Relaxed structures from a DFT study of interstitial F in amorphous In-Ga-Zn oxide (In:Ga:Zn = 1:3:2)

They can include metastable forms and reference structures, such as a clean host or a free molecule. Learned potentials proposed many of the starting structures, and made any amorphous part.

A periodic cell (FGa36In12O96Zn24, charge -1), relaxed in r2SCAN:
169
Lattice="12.8426 0 0 0 12.8426 0 0 0 12.8426" pbc="T T T"
O 8.32 11.887 0.232
O 7.1 1.427 0.291
Zn 10.135 7.774 0.349
O 4.048 8.663 0.261
Ga 10.111 12.186 0.336
Ga 6.03 2.932 0.35
In 3.492 6.548 0.437
O 6.405 9.902 0.352
In 8.926 2.58 0.508
Zn 0.081 5.98 0.499
Zn 12.005 2.794 0.707
O 7.385 4.138 0.662
O 0.751 12.164 0.714
O 10.454 3.892 0.86
O 1.599 6.988 1.125
O 2.308 1.446 1.151
In 4.462 10.556 1.242
O 0.623 4.172 1.27
In 7.334 6.129 1.347
O 11.292 6.582 1.329
O 9.731 9.367 1.345
O 4.615 3.03 1.464
Zn 1.09 8.715 1.543
Ga 7.193 0.148 1.704
Zn 7.812 9.643 1.692
O 5.273 12.479 1.866
Zn 4.097 1.203 2.046
O 10.858 11.933 1.97
Ga 10.517 5.16 2.191
O 9.181 1.385 2.278
O 4.182 5.97 2.317
O 6.945 7.888 2.316
O 2.534 10.159 2.349
Ga 1.081 11.326 2.344
O 12.711 9.907 2.485
Ga 10.9 10.124 2.488
Zn 1.105 1.673 2.69
O 11.995 1.935 2.655
O 7.713 11.446 2.716
O 8.817 5.538 2.762
Zn 4.935 4.233 2.882
Ga 10.818 0.582 3.05
Zn 0.651 4.881 3.072
O 6.79 1.397 3.222
O 5.04 9.843 3.277
O 1.612 12.74 3.328
O 11.545 4.752 3.723
Zn 5.974 11.486 3.696
Ga 3.235 6.259 3.837
Zn 5.855 8.098 3.829
O 3.667 1.821 3.911
O 1.425 6.447 3.877
O 1.18 3.188 3.996
Ga 8.442 1.78 4.079
O 6.35 4.846 4.142
O 10.156 10.114 4.17
Ga 8.189 5.013 4.432
Zn 8.835 11.528 4.366
F 12.07 12.554 4.363
Zn 12.085 2.984 4.487
In 3.315 9.798 4.476
O 9.748 0.468 4.592
O 3.737 4.576 4.574
Ga 2.733 0.198 4.699
O 9.004 3.408 4.81
O 3.969 7.668 4.777
O 4.495 12.332 4.772
In 5.561 1.312 4.921
O 11.763 7.58 4.879
Ga 0.738 7.631 5.127
O 1.363 9.354 5.128
Ga 2.667 3.099 5.159
Zn 10.955 5.856 5.281
O 7.174 11.473 5.367
O 9.05 6.248 5.547
O 6.932 8.36 5.487
Ga 10.848 9.04 5.459
O 7.521 1.467 5.785
Ga 5.387 4.589 5.756
O 2.449 11.5 5.846
O 2.251 1.385 6.006
Zn 11.148 0.242 6.173
O 4.91 2.835 6.239
Ga 6.507 9.972 6.236
O 4.67 10.059 6.263
O 12.015 2.262 6.387
Ga 0.786 10.784 6.41
Ga 8.284 7.613 6.515
O 11.973 9.871 6.64
O 1.454 6.966 6.689
Zn 3.437 7.23 6.691
Zn 8.103 3.05 6.811
O 1.844 3.736 6.811
O 6.998 4.669 6.782
O 11.948 5.117 6.773
O 9.581 8.883 6.793
Ga 4.162 11.78 6.76
O 4.507 5.631 7.033
O 5.407 0.275 7.106
O 12.805 12.395 7.053
Ga 1.011 2.051 7.175
O 9.667 12.302 7.224
In 7.622 12.709 7.238
Ga 11.325 3.59 7.598
Zn 10.203 10.576 7.722
Ga 0.503 5.819 7.802
O 7.219 10.588 7.821
Ga 5.356 1.963 7.879
O 9.55 3.517 8.037
Zn 3.246 4.418 8.081
O 7.466 7.538 8.195
O 1.206 10.149 8.216
O 3.763 8.272 8.267
O 7.143 1.878 8.389
In 6.303 5.805 8.361
Zn 12.516 8.925 8.368
O 3.627 11.582 8.527
Ga 2.946 9.877 8.674
O 12.358 7.107 8.837
O 1.05 1.451 8.899
O 4.169 2.905 8.898
O 1.83 5.355 9.015
In 0.093 12.288 9.113
O 12.208 3.769 9.172
O 11.416 10.348 9.299
In 7.118 9.309 9.414
Ga 9.08 4.074 9.73
O 4.724 5.849 9.705
O 11.473 0.94 9.809
O 7.47 5.06 10.022
Ga 4.21 7.645 9.957
Ga 12.76 2.321 10.128
O 5.319 0.751 10.277
Zn 7.162 1.433 10.319
O 10.045 5.55 10.315
Ga 11.582 6.548 10.418
O 3.549 9.735 10.408
O 8.516 12.82 10.367
O 6.314 10.938 10.538
In 4.432 11.713 10.542
Ga 4.245 2.196 10.589
O 5.919 8.108 10.627
O 8.736 9.898 10.667
Ga 9.951 1.055 10.752
Ga 1.825 5.779 10.77
Ga 10.544 9.753 10.816
O 8.9 2.638 10.889
O 1.027 12.081 10.961
Zn 8.481 6.389 11.066
O 2.797 7.308 11.12
Zn 5.68 5.147 11.225
O 10.893 8.036 11.326
O 0.109 5.854 11.412
Ga 7.82 11.4 11.397
O 2.759 1.674 11.451
O 5.49 3.251 11.467
O 0.201 2.502 11.922
Zn 2.507 9.163 11.888
O 2.873 4.845 12.017
O 11.112 11.074 12.031
Ga 0.123 11.063 12.213
Ga 2.132 0.174 12.469
Ga 5.855 8.318 12.491
O 0.767 9.41 12.509
O 3.523 11.77 12.463
O 10.377 1.074 12.576
O 5.62 6.41 12.745
O 8.294 7.239 12.666
In 2.031 3.18 12.837

A periodic cell (FGa36In12O96Zn24, charge -1), relaxed in HSE06:
169
Lattice="12.8426 0 0 0 12.8426 0 0 0 12.8426" pbc="T T T"
O 8.303 11.872 0.213
O 7.112 1.432 0.326
O 4.013 8.66 0.256
Ga 10.087 12.182 0.337
Ga 6.04 2.934 0.356
In 3.48 6.545 0.444
Zn 10.157 7.778 0.364
O 6.365 9.872 0.38
In 8.924 2.586 0.543
Zn 0.086 5.982 0.495
Zn 12.003 2.812 0.717
O 7.387 4.147 0.656
O 0.769 12.173 0.705
O 10.447 3.9 0.855
O 2.311 1.467 1.132
O 1.597 7.009 1.107
In 4.442 10.545 1.242
O 0.627 4.177 1.268
In 7.352 6.137 1.337
O 11.301 6.574 1.342
O 9.739 9.375 1.351
O 4.658 3.019 1.497
Zn 1.093 8.739 1.524
Ga 7.131 0.118 1.694
Zn 7.807 9.619 1.686
O 5.241 12.466 1.859
O 10.83 11.951 1.974
Zn 4.086 1.214 2.052
Ga 10.516 5.157 2.193
O 9.219 1.459 2.317
O 4.156 5.965 2.316
O 6.97 7.864 2.342
O 2.532 10.165 2.347
Ga 1.092 11.338 2.334
O 12.71 9.937 2.471
Ga 10.901 10.144 2.487
Zn 1.121 1.676 2.687
O 12.015 1.934 2.65
O 7.693 11.438 2.698
O 8.814 5.521 2.759
Zn 4.934 4.249 2.895
Ga 10.817 0.604 3.049
Zn 0.643 4.881 3.076
O 6.797 1.341 3.232
O 5.02 9.835 3.279
O 1.632 12.742 3.32
O 11.536 4.746 3.728
Zn 5.962 11.471 3.701
Ga 3.231 6.254 3.845
Zn 5.858 8.098 3.836
O 3.668 1.816 3.924
O 1.426 6.45 3.874
O 1.191 3.193 3.995
Ga 8.439 1.77 4.084
O 6.347 4.86 4.162
O 10.168 10.117 4.168
Zn 8.826 11.525 4.339
Ga 8.185 5.016 4.429
F 12.076 12.593 4.365
Zn 12.105 2.981 4.485
In 3.313 9.786 4.482
O 9.743 0.456 4.587
O 3.737 4.577 4.583
Ga 2.732 0.195 4.706
O 8.965 3.405 4.826
O 3.96 7.663 4.778
O 4.493 12.338 4.779
In 5.56 1.304 4.918
O 11.77 7.584 4.891
Ga 0.744 7.63 5.127
O 1.371 9.35 5.128
Ga 2.672 3.093 5.157
Zn 10.956 5.862 5.288
O 7.175 11.451 5.361
O 6.928 8.359 5.5
Ga 10.853 9.043 5.457
O 9.042 6.245 5.55
O 7.51 1.452 5.782
Ga 5.388 4.586 5.768
O 2.449 11.498 5.848
O 2.233 1.382 5.998
Zn 11.143 0.237 6.178
O 4.92 2.826 6.227
Ga 6.498 9.966 6.241
O 4.665 10.062 6.251
O 12.022 2.269 6.393
Ga 0.795 10.774 6.426
Ga 8.287 7.617 6.515
O 11.98 9.861 6.64
O 1.458 6.957 6.682
Zn 3.442 7.219 6.698
Zn 8.107 3.048 6.804
O 1.863 3.724 6.809
O 6.986 4.657 6.807
O 11.953 5.122 6.782
O 9.582 8.886 6.783
Ga 4.164 11.777 6.758
O 4.512 5.623 7.044
O 5.406 0.268 7.104
O 12.792 12.369 7.072
Ga 1.013 2.063 7.173
O 9.655 12.294 7.223
In 7.618 12.695 7.21
Ga 11.328 3.596 7.599
Zn 10.223 10.577 7.722
Ga 0.504 5.832 7.806
O 7.188 10.589 7.825
Ga 5.363 1.959 7.86
O 9.556 3.519 8.035
Zn 3.251 4.403 8.088
O 7.464 7.542 8.192
O 1.23 10.127 8.205
O 3.778 8.275 8.265
O 7.14 1.855 8.372
In 6.317 5.806 8.365
Zn 12.526 8.934 8.377
O 3.65 11.573 8.528
Ga 2.963 9.877 8.672
O 12.366 7.113 8.841
O 1.034 1.454 8.89
O 4.185 2.883 8.899
O 1.827 5.348 9.015
In 0.081 12.312 9.119
O 12.211 3.763 9.166
O 11.425 10.35 9.307
In 7.117 9.309 9.41
Ga 9.086 4.077 9.723
O 4.748 5.849 9.703
O 11.472 0.944 9.831
Ga 4.215 7.633 9.944
O 7.482 5.069 10.024
Ga 12.755 2.324 10.125
O 5.33 0.741 10.322
Zn 7.173 1.42 10.288
O 10.061 5.548 10.295
Ga 11.586 6.556 10.414
O 3.547 9.743 10.405
O 8.532 12.824 10.362
O 6.322 10.924 10.55
In 4.449 11.701 10.543
Ga 4.256 2.186 10.594
O 5.91 8.122 10.62
O 8.745 9.903 10.635
Ga 9.948 1.073 10.764
Ga 1.821 5.782 10.766
Ga 10.55 9.757 10.818
O 8.895 2.642 10.872
O 1.01 12.094 10.954
Zn 8.512 6.383 11.068
O 2.801 7.302 11.096
Zn 5.695 5.149 11.229
O 10.891 8.04 11.32
O 2.753 1.683 11.439
O 0.11 5.869 11.405
Ga 7.84 11.405 11.366
O 5.463 3.26 11.493
O 0.188 2.517 11.915
Zn 2.488 9.145 11.86
O 2.847 4.856 12.031
O 11.106 11.08 12.037
Ga 0.117 11.084 12.21
O 3.529 11.776 12.45
Ga 2.145 0.18 12.457
Ga 5.802 8.325 12.475
O 0.76 9.434 12.496
O 10.342 1.072 12.587
O 5.614 6.427 12.749
O 8.336 7.208 12.678
In 2.005 3.182 12.813
